Relaxed structures: I4mm BaSrTi2O6(100) [perovskite (110)] on Pm-3m BaSnO3(110)

1 cell of BaSrTi2O6(100) on 2 of BaSnO3(110), with [010] along [1-10]; the film is strained by +4.6% and +4.0% in the plane and −1.3% along its normal. The learned potential PET-MAD placed the film on the substrate, for up to three pairs of terminations. DFT then relaxed up to 6 Å on each side of the interface, with the rest of the substrate held and the rest of the film rigid, and the same atoms of each slab alone.

The interface (21 Ba, 84 O, 14 Sn, 7 Sr and 14 Ti atoms), relaxed in r2SCAN+rVV10:
140
Lattice="0 5.8312 0 -8.2465 0 0 0 0 53.76" pbc="T T F"
O -6.184 4.471 7.328
O -2.061 4.471 7.328
Ba -8.245 5.684 8.337
Ba -4.122 5.684 8.337
O -8.245 2.621 8.48
O -4.122 2.621 8.48
Sn -6.183 2.974 8.577
Sn -2.06 2.974 8.577
O -6.185 1.304 9.776
O -2.061 1.304 9.776
O -6.188 4.23 10.149
O -2.065 4.23 10.149
O -4.124 0.017 11.408
O -0.001 0.017 11.408
Sn -6.185 5.826 11.411
Sn -2.062 5.826 11.411
Ba -4.126 2.889 11.458
Ba -0.003 2.889 11.458
O -6.185 1.458 12.88
O -2.062 1.458 12.88
O -6.185 4.373 12.88
O -2.062 4.373 12.88
Ba -4.123 0 14.338
Ba 0 0 14.338
Sn -6.185 2.916 14.338
O -4.123 2.916 14.338
Sn -2.062 2.916 14.338
O 0 2.916 14.338
O -6.185 1.458 15.796
O -2.062 1.458 15.796
O -6.185 4.373 15.796
O -2.062 4.373 15.796
Sn -6.185 0 17.254
O -4.123 0 17.254
Sn -2.062 0 17.254
O 0 0 17.254
Ba -4.123 2.916 17.254
Ba 0 2.916 17.254
O -6.185 1.458 18.712
O -2.062 1.458 18.712
O -6.185 4.373 18.712
O -2.062 4.373 18.712
Ba -4.123 0 20.169
Ba 0 0 20.169
Sn -6.185 2.916 20.169
O -4.123 2.916 20.169
Sn -2.062 2.916 20.169
O 0 2.916 20.169
O -6.185 1.458 21.627
O -2.062 1.458 21.627
O -6.185 4.373 21.627
O -2.062 4.373 21.627
O -4.123 0 23.067
Ba -4.125 2.913 23.077
Ba -0.001 2.912 23.083
Sn -6.182 5.83 23.084
Sn -2.064 5.83 23.083
O 0 5.828 23.093
O -6.175 1.459 24.538
O -2.079 1.46 24.538
O -6.169 4.363 24.53
O -2.081 4.364 24.533
Sn -6.182 2.914 26
Sn -2.068 2.913 26
O -0.005 2.898 25.982
Ba -8.234 5.816 25.993
Ba -4.107 5.819 25.997
O -4.13 2.887 26.089
O -6.213 1.39 27.433
O -2.081 1.39 27.435
O -6.211 4.392 27.437
O -2.109 4.377 27.449
Ti -6.042 0.047 28.803
Ti -1.94 0.052 28.824
Ba -8.204 2.936 28.819
Sr -4.033 2.985 28.82
O -4.221 5.8 28.806
O -0.115 5.795 28.886
O -6.243 1.358 30.182
O -2.127 1.389 30.162
O -6.195 4.289 30.183
O -2.143 4.282 30.18
Sr -8.126 0.085 31.547
O -0.116 2.858 31.541
Ti -6.056 2.99 31.547
Ti -1.956 2.99 31.549
Ba -4.072 0.016 31.556
O -4.224 2.856 31.564
O -6.251 1.345 32.921
O -2.094 1.357 32.931
O -2.137 4.246 32.931
O -6.226 4.271 32.908
Ti -6.071 0.084 34.295
Ti -1.941 0.088 34.295
Ba -8.194 2.929 34.295
Sr -4.017 2.972 34.298
O -4.233 5.749 34.293
O -0.105 5.76 34.29
O -2.103 1.364 35.649
O -6.247 1.346 35.665
O -6.226 4.279 35.685
O -2.125 4.262 35.67
Ba -4.071 0.014 37.048
O -4.228 2.845 37.044
O -0.11 2.833 37.046
Ti -6.064 3.003 37.049
Ti -1.948 2.999 37.049
Sr -8.14 0.056 37.051
O -6.248 1.346 38.424
O -2.103 1.364 38.438
O -6.226 4.279 38.403
O -2.124 4.261 38.418
Ti -6.071 0.084 39.802
Ti -1.941 0.088 39.802
Ba -8.194 2.929 39.802
Sr -4.017 2.972 39.804
O -4.233 5.749 39.799
O -0.105 5.76 39.797
O -6.247 1.346 41.171
O -2.103 1.364 41.156
O -6.226 4.279 41.192
O -2.125 4.262 41.177
Sr -8.053 0.004 42.512
Ti -1.96 2.976 42.544
Ba -4.087 0.064 42.56
O -0.167 2.8 42.574
O -4.179 2.923 42.574
Ti -6.044 3.007 42.587
O -6.233 1.351 43.714
O -1.974 4.526 43.766
O -6.297 4.147 43.978
O -2.203 1.679 44.304
O -4.386 5.696 45.249
Ti -1.847 5.713 45.17
O -8.21 0.081 45.256
Ti -6.118 0.447 45.28
Sr -4.062 3.182 45.333
Ba -0.011 3.005 45.45
O -6.056 1.844 46.336
O -2.118 4.536 46.429

The strained slab of I4mm BaSrTi2O6(100) [perovskite (110)] alone (7 Ba, 42 O, 7 Sr and 14 Ti atoms), relaxed in r2SCAN+rVV10:
70
Lattice="0 5.8312 0 -8.2465 0 0 0 0 32" pbc="T T F"
O -6.091 1.458 6.656
O -2.184 1.473 6.689
Ba -8.226 2.811 7.558
Ti -6.07 0.154 7.798
Ti -2.011 0.163 7.816
Sr -4.101 2.816 7.788
O -4.191 5.565 7.775
O -0.102 5.663 7.777
O -6.201 4.002 8.908
O -2.136 3.999 8.921
O -6.221 1.181 9.273
O -2.06 1.188 9.299
O -0.086 2.786 10.412
Ti -6.088 2.937 10.438
Ti -1.928 2.93 10.432
Sr -8.182 0.004 10.494
O -4.237 2.793 10.473
Ba -4.092 5.741 10.512
O -6.259 4.279 11.742
O -2.096 4.25 11.768
O -6.254 1.333 11.89
O -2.107 1.352 11.905
Ti -6.077 0.042 13.216
Ti -1.947 0.046 13.216
Ba -8.2 2.888 13.216
Sr -4.023 2.93 13.218
O -4.239 5.707 13.213
O -0.111 5.719 13.211
O -6.253 1.304 14.585
O -2.109 1.322 14.57
O -6.232 4.238 14.606
O -2.131 4.22 14.591
Sr -8.146 0.015 15.972
O -4.234 2.803 15.964
O -0.116 2.792 15.967
Ti -6.071 2.962 15.969
Ti -1.954 2.958 15.97
Ba -4.077 5.803 15.969
O -6.254 1.305 17.345
O -6.232 4.238 17.324
O -2.13 4.22 17.339
O -2.109 1.322 17.359
Ti -6.077 0.042 18.723
Ti -1.947 0.046 18.723
Ba -8.2 2.888 18.723
Sr -4.023 2.93 18.725
O -4.239 5.707 18.72
O -0.111 5.719 18.718
O -6.253 1.304 20.092
O -2.109 1.322 20.077
O -6.232 4.238 20.112
O -2.131 4.22 20.098
Sr -8.059 5.793 21.433
Ba -4.093 0.022 21.481
O -0.173 2.759 21.495
O -4.185 2.882 21.495
Ti -1.966 2.935 21.465
Ti -6.05 2.965 21.508
O -6.239 1.309 22.635
O -1.98 4.485 22.686
O -6.303 4.105 22.899
O -2.208 1.637 23.225
Ti -1.853 5.671 24.09
O -8.216 0.039 24.177
Ti -6.124 0.405 24.201
O -4.393 5.655 24.17
Sr -4.068 3.141 24.253
Ba -0.017 2.963 24.371
O -6.062 1.803 25.257
O -2.124 4.494 25.35
